Relaxed structures: amorphous As45Si8Te47

A learned potential made each cell by melting and quenching, and set its density. DFT then relaxed only the atoms.

A cell of the glass (As36Si6Te38), relaxed in r2SCAN-D3:
80
Lattice="13.6358 0 0 0 13.6358 0 0 0 13.6358" pbc="T T T"
Te 9.14 7.399 0.048
As 5.456 6.226 0.124
As 4.508 8.486 0.098
Te 9.86 11.263 0.161
As 2.269 2.582 0.485
Si 8.857 13.573 0.629
As 9.34 3.929 0.665
Te 6.704 9.602 1.017
Te 12.224 6.204 1.58
Te 0.01 2.336 1.774
Te 0.885 9.981 1.872
As 5.672 2.421 2.293
Te 12.375 12.259 2.287
As 3.515 8.267 2.423
As 10.693 4.36 2.73
As 2.801 5.862 2.657
As 4.42 11.855 2.741
Si 8.887 0.084 2.946
As 11.093 0.774 3.471
As 2.015 11.644 3.499
Te 4.258 0.706 3.728
Te 7.915 2.324 3.709
Te 4.882 4.573 3.69
Te 8.814 5.746 3.938
Te 9.266 8.677 3.879
Te 5.639 8.19 4.035
Te 8.132 11.627 3.996
Te 0.626 2.992 4.359
As 13.19 5.422 4.475
As 12.718 11.319 4.717
As 5.176 10.74 4.838
Te 1.822 6.632 4.948
Te 11.648 8.961 5.261
As 2.813 10.129 5.399
Te 11.288 13.267 5.793
Te 1.778 0.138 6.221
As 10.631 3.595 6.842
Te 12.215 5.71 6.932
Te 5.12 3.18 6.976
Te 8.317 4.833 7.108
Si 2.656 11.665 7.17
Te 7.691 0.17 7.329
Te 7.818 9.859 7.433
Si 3.125 1.747 7.633
Te 3.916 8.278 7.625
Te 1.052 3.164 7.812
As 4.647 12.113 8.513
Te 0.78 10.588 8.613
Si 6.128 1.635 8.706
As 10.517 11.447 8.982
Te 5.501 6.444 9.097
As 8.576 8.014 9.112
As 8.056 11.875 9.112
As 0.991 6.762 9.159
Te 12.769 0.573 9.375
As 4.082 0.653 9.512
Te 10.712 3.167 9.453
As 2.258 4.697 9.481
Si 2.792 9.335 9.66
As 8.464 4.498 9.789
As 1.089 12.723 10.375
Te 10.365 9.339 10.507
As 7.355 2.414 10.567
As 12.668 6.272 10.696
As 6.677 8.19 10.688
Te 4.116 11.042 10.858
As 11.004 12.949 10.911
As 2.308 7.593 11.128
As 0.678 4.286 11.351
As 4.128 5.16 11.96
Te 0.678 1.683 12.127
As 7.324 6.299 12.152
Te 13.032 11.865 12.219
Te 5.407 2.878 12.302
Te 0.007 8.063 12.319
As 7.536 10.84 12.475
As 10.848 5.468 13.057
Te 6.655 13.287 13.08
As 2.055 4.918 13.323
Te 10.439 1.702 13.395

A cell of the glass (As36Si7Te37), relaxed in r2SCAN-D3:
80
Lattice="13.6139 0 0 0 13.6139 0 0 0 13.6139" pbc="T T T"
Si 1.241 12.858 0.065
Te 12.529 8.522 0.454
Te 5.313 4.757 0.904
As 9.448 5.435 1.041
Te 7.552 8.661 1.11
Te 0.065 4.709 1.274
As 13.584 0.833 1.364
Te 10.542 12.331 1.402
Te 6.216 12.421 1.398
Te 2.04 11.005 1.497
Te 1.742 6.925 1.587
Te 11.298 6.903 2.312
Te 5.175 8.38 2.457
Te 7.911 2.227 2.663
Te 3.316 1.764 2.934
As 12.74 12.646 2.891
As 4.94 10.984 3.128
As 9.643 4.133 3.193
As 4.17 4.255 3.21
Te 9.172 9.222 3.283
Si 6.366 3.705 3.98
As 11.493 0.665 4.322
Te 1.943 7.178 4.348
As 7.152 10.673 4.325
Te 7.84 5.712 4.36
Te 0.225 9.382 4.374
Te 13.261 2.602 4.701
Te 1.969 12.382 4.965
Te 8.291 12.847 4.966
As 5.356 0.316 5.388
As 3.027 1.155 5.503
Te 10.703 10.868 5.959
Te 6.083 2.715 6.236
Te 6.157 9.253 6.344
As 12.023 13.107 6.44
Te 9.73 2.807 6.731
As 12.67 9.166 6.694
As 12.207 5.492 7.008
As 12.321 3.02 7.128
As 2.404 10.944 7.151
Te 2.114 3.533 7.514
Si 5.533 12.927 7.555
As 10.016 0.355 7.677
As 2.103 7.565 7.965
As 6.986 11.101 7.977
As 0.109 10.851 8.163
As 0.659 5.63 8.336
As 4.304 4.531 8.705
As 3.491 12.518 8.758
Te 6.794 0.974 9.037
Te 7.393 5.661 9.001
As 11.072 5.45 9.245
As 10.679 7.899 9.166
Si 0.944 9.085 9.46
As 5.022 10.649 9.542
Si 3.566 6.656 9.597
As 5.681 7.841 9.597
As 11.019 0.941 9.917
Te 13.602 0.351 10.202
As 13.223 5.697 10.596
As 12.708 8.098 10.611
Te 9.918 12.244 10.597
Si 7.57 13.17 10.95
Te 4.841 3.288 11.02
As 8.935 3.026 11.332
Te 9.129 7.712 11.33
Te 2.215 10.106 11.29
As 7.18 4.833 11.415
As 6.387 11.192 11.517
As 2.831 6.895 11.925
As 13.105 12.224 12.13
Te 5.339 7.725 12.197
Te 3.284 0.15 12.408
Si 3.515 4.715 12.721
Te 7.64 1.255 12.82
Te 10.863 3.942 13.021
Te 10.277 9.696 13.003
Te 1.605 3.152 13.093
As 4.559 11.583 13.162
As 11.733 0.334 13.315

A cell of the glass (As36Si6Te38), relaxed in r2SCAN-D3:
80
Lattice="13.6358 0 0 0 13.6358 0 0 0 13.6358" pbc="T T T"
As 10.482 2.879 0.369
As 12.518 10.883 0.489
As 2.878 11.173 0.497
Si 13.376 8.641 0.576
As 3.434 3.283 0.7
Te 1.31 4.934 0.957
Te 5.462 11.388 1.026
Si 2.601 13.469 0.965
Te 11.329 7.204 1.084
As 8.173 2.433 1.175
As 0.423 0.46 1.603
Te 8.963 12.334 1.982
Te 8.419 4.809 2.296
Te 1.441 8.301 2.416
As 13.463 11.839 2.531
As 2.085 10.812 2.799
Si 8.926 1.025 2.935
Te 3.918 0.126 3.103
As 4.105 2.724 3.084
As 10.896 8.712 3.214
Te 11.37 1.598 3.369
As 8.425 9.008 3.429
Te 4.451 6.341 3.704
Te 1.707 3.291 3.967
Te 12.964 5.347 4.337
As 8.511 11.271 4.394
Te 6.882 5.138 4.568
Te 7.138 0.901 4.741
As 10.912 11.914 4.929
Te 10.784 6.974 5.209
As 2.9 5.213 5.507
As 1.048 6.942 5.494
Te 0.6 13.573 5.528
Te 4.449 9.571 5.616
As 12.11 1.545 5.933
Te 9.612 3.678 5.872
Te 8.357 8.649 6.038
Te 12.169 10.148 6.499
Si 8.745 1.375 6.59
Te 4.463 1.999 6.768
As 3.648 11.741 6.795
As 10.57 13.474 6.881
As 4.247 7.42 7.181
As 13.488 12.126 7.623
Te 1.901 2.089 7.697
Te 6.702 6.447 7.659
As 12.782 4.572 8.005
Te 0.207 6.931 8.037
As 1.885 10.757 8.234
Te 10.139 4.794 8.343
As 7.674 1.871 8.665
As 5.126 12.071 8.792
As 5.399 0.929 8.966
Te 7.894 10.184 9.248
Te 3.589 8.325 9.541
Te 12.604 1.458 9.64
Te 9.714 8.138 9.675
As 8.915 0.068 9.803
Te 2.289 3.904 9.85
Te 5.706 4.774 9.768
Te 2.895 12.235 10.195
As 13.314 3.917 10.332
Te 11.709 11.543 10.521
As 5.582 7.173 10.812
Si 10.435 1.489 10.992
Te 9.743 3.835 11.601
As 11.057 9.221 11.596
Si 7.635 10.87 11.671
Te 7.228 13.375 11.808
Te 0.572 7.972 11.903
As 2.15 5.892 12.231
As 0.084 11.923 12.217
Te 3.523 1.214 12.722
As 5.818 9.713 12.674
As 13.305 0.661 12.885
As 4.353 6.791 13
Te 5.417 4.408 13.08
As 9.33 10.07 13.129
As 10.849 0.533 13.154
Te 7.691 8.06 13.519

A cell of the glass (As36Si7Te38), relaxed in r2SCAN-D3:
81
Lattice="13.6812 0 0 0 13.6812 0 0 0 13.6812" pbc="T T T"
As 1.756 9.672 0.193
Te 3.756 3.362 0.33
Te 4.854 7.483 0.292
Te 12.675 12.326 0.281
Te 10.936 6.274 0.364
Te 13.618 4.653 1.122
As 7.867 9.168 1.152
As 7.005 5.027 1.601
Si 4.62 5.326 1.647
As 1.61 2.682 1.686
As 1.542 6.617 1.799
Te 9.762 12.504 1.815
Te 7.095 13.278 2.162
Si 7.787 7.145 2.429
As 9.7 10.007 2.608
As 1.54 11.857 2.736
Te 3.443 13.637 2.927
Te 10.092 6.494 3.158
Te -0.001 8.3 3.187
Te 12.796 0.818 3.481
As 9.195 2.589 3.507
As 3.155 5.749 3.498
Te 5.876 10.197 3.602
As 5.79 2.387 3.947
Te 2.36 9.616 3.922
As 2.338 3.483 3.951
As 7.415 4.289 3.958
As 6.352 7.634 4.286
As 7.641 0.832 4.413
As 8.297 10.66 4.563
As 0.411 12.648 4.789
Te 0.139 4.531 4.934
Te 12.235 10.802 4.924
Si 12.661 2.349 5.472
As 8.24 8.439 5.69
Te 3.598 0.038 5.817
Te 10.279 3.091 5.837
Si 4.89 2.209 6.116
As 0.077 9.226 6.399
Te 4.356 8.701 6.703
As 3.724 4.119 6.939
As 5.858 5.37 7.172
Si 6.752 9.211 7.399
As 13.662 1.538 7.467
As 7.501 3.607 7.699
As 11.849 8.192 7.687
Te 6.817 11.702 7.883
As 12.107 13.284 7.891
As 6.06 1.694 8.143
Te 10.271 10.228 8.177
Te 1.137 10.732 8.281
As 12.512 3.345 8.743
Te 0.832 5.111 8.733
Te 10.067 1.02 8.835
Te 2.823 0.541 9.034
As 4.074 2.896 9.088
Te 3.538 7.868 9.235
Si 5.675 6.488 9.294
As 7.553 7.949 9.254
As 5.072 11.036 9.702
Te 13.277 8.699 9.893
Te 8.418 4.167 10.081
As 12.89 12.684 10.2
As 11.41 10.674 10.521
As 13.502 2.73 10.949
Si 11 0.205 11.04
Te 11.574 6.323 10.992
Te 6.608 9.423 11.183
Te 6.126 5.008 11.33
Te 7.441 0.739 11.439
As 0.238 5.15 11.362
As 3.804 0.947 11.461
As 5.45 12.812 11.475
Te 9.246 12.234 11.788
As 2.672 11.253 12.215
Te 2.575 7.65 12.429
Te 11.477 2.176 12.556
Te 9.412 8.36 12.914
Te 1.84 13.65 12.967
Te 12.883 9.695 13.264
Te 4.898 11.361 13.615

A cell of the glass (As36Si6Te37), relaxed in r2SCAN-D3:
79
Lattice="13.568 0 0 0 13.568 0 0 0 13.568" pbc="T T T"
Si 7.981 4.845 0.126
As 0.514 10.166 0.407
Te 4.241 8.59 0.501
As 6.289 3.383 0.869
As 10.756 11.54 0.89
Te 4.574 12.959 0.884
As 12.691 8.183 1.045
As 10.111 1.689 1.5
As 8.69 7.726 1.525
As 9.662 5.445 1.727
Te 0.369 3.907 1.958
As 11.841 13.522 1.986
As 7.842 0.773 2.086
Si 11.646 9.848 2.373
Te 5.17 5.058 2.541
As 3.61 1.918 2.552
Te 2.844 9.231 2.813
As 8.098 11.938 2.899
Te 5.474 11.657 3.168
Te 2.009 13.515 3.2
Te 9.835 8.797 3.752
As 2.034 3.457 3.924
Te 8.332 4.614 3.936
Te 13.356 10.812 4.007
As 7.693 1.799 4.338
Te 13.369 6.526 4.309
As 4.004 7.403 4.271
Te 5.133 1.313 4.642
As 0.735 1.535 4.882
As 10.526 3.47 5.052
Te 6.366 8.872 5.216
As 8.137 12.626 5.281
Te 10.712 13.083 5.403
Si 11.735 5.384 5.819
Te 12.768 8.896 5.914
Te 5.371 4.459 6.016
Te 3.412 11.653 6.399
As 2.886 7.787 6.458
As 8.104 10.501 6.558
Si 4.544 9.444 6.889
Te 2.254 1.382 7.054
Te 10.119 6.928 7.09
As 9.413 3.243 7.296
As 0.028 12.296 7.258
Te 13.201 4.026 7.377
Si 4.387 6.268 7.486
Te 9.996 0.695 7.829
Te 11.534 10.872 8.172
As 1.719 10.813 8.281
Te 5.7 13.52 8.378
Si 6.856 11.232 8.466
As 0.452 0.594 8.861
Te 5.833 3.72 8.867
As 11.189 3.726 8.99
Te 3.082 4.513 8.966
Te 6.139 7.193 9.081
As 5.163 9.677 9.148
As 13.123 6.857 9.178
As 10.773 6.144 9.484
As 7.734 0.572 9.953
Te 12.664 9.285 10.231
As 8.402 11.755 10.225
Te 1.979 12.558 10.285
As 2.789 6.331 10.98
As 0.364 6.139 11.438
Te 0.021 3.504 11.528
Te 8.957 3.75 11.641
Te 4.106 1.465 11.785
As 5.188 3.885 12.231
Te 2.226 9.268 12.192
As 6.716 0.64 12.288
Te 6.651 11.615 12.276
Te 9.871 1.253 12.488
Te 7.09 6.818 12.481
As 12.489 11.492 12.648
As 3.274 5.179 13.134
Te 10.448 8.112 13.152
As 1.828 3.138 13.379
Te 13.503 0.195 13.497

A cell of the glass (As36Si6Te38), relaxed in r2SCAN-D3:
80
Lattice="13.6358 0 0 0 13.6358 0 0 0 13.6358" pbc="T T T"
Te 8.029 3.118 0.421
As 11.787 8.196 0.427
As 1.255 9.622 0.526
Te 2.593 11.899 0.484
As 8.443 6.783 0.66
As 6.497 10.864 0.765
Te 4.548 7.351 1.085
Te 10.859 5.876 1.249
Te 0.726 5.948 1.254
As 2.139 1.556 1.394
As 11.804 0.706 1.495
As 13.517 2.483 1.654
Si 8.589 10.031 1.654
As 9.734 11.921 2.526
As 11.921 10.671 2.606
Te 6.314 12.762 2.619
Te 3.587 3.231 2.719
As 2.627 6.782 2.827
Si 12.821 12.823 3.046
Te 1.835 12.974 3
Te 1.685 9.226 3.123
As 5.835 9.273 3.619
Te 10.129 2.628 3.714
As 8.28 8.817 3.73
As 4.907 11.405 4.358
As 6.723 2.267 4.634
As 12.327 3.634 4.714
Te 11.947 7.227 4.728
As 9.186 10.9 4.774
Te 2.126 4.146 4.914
As 11.604 10.262 5.067
Te 4.761 7.588 5.285
Te 8.799 0.826 5.379
Te 0.573 1.855 5.508
Te 12.186 13.067 5.474
As 4.762 1.019 5.553
As 9.958 5.98 5.98
As 5.898 12.565 6.339
Te 7.003 4.248 6.381
Te 0.512 7.095 6.58
As 11.241 4.037 6.873
Te 2.372 10.307 6.851
Te 6.775 7.845 7.188
Si 4.669 1.778 7.807
Si 4.095 11.897 7.814
As 8.358 2.737 8.022
Te 8.929 10.453 8.177
Te 13.186 5.076 8.266
As 12.491 9.513 8.264
As 0.453 11.431 8.284
Te 9.766 7.121 8.373
Te 3.73 4.002 8.52
Te 2.82 0.262 8.642
Te 10.415 12.853 8.701
As 6.618 1.151 8.984
As 5.099 8.424 9.188
As 8.632 4.914 9.429
Te 1.983 7.164 9.424
Te 12.108 1.687 9.775
As 10.91 10.602 9.904
Te 5.182 10.951 9.868
Si 0.135 8.723 10.114
As 3.549 2.853 10.891
As 6.601 5.451 10.89
Te 1.024 10.958 10.888
As 6.034 2.316 11.053
Te 6.862 8.032 11.098
As 10.245 4.546 11.261
As 0.074 0.702 11.617
Te 12.318 7.27 11.621
Te 9.775 2.054 11.802
Te 5.348 0.203 12.411
As 1.745 6.251 12.369
Te 4.023 4.834 12.614
Si 8.307 5.123 12.601
Te 7.755 12.478 12.74
Te 13.493 3.055 12.754
As 3.043 8.374 12.887
Te 12.166 12.745 13.057
As 9.458 8.88 13.38
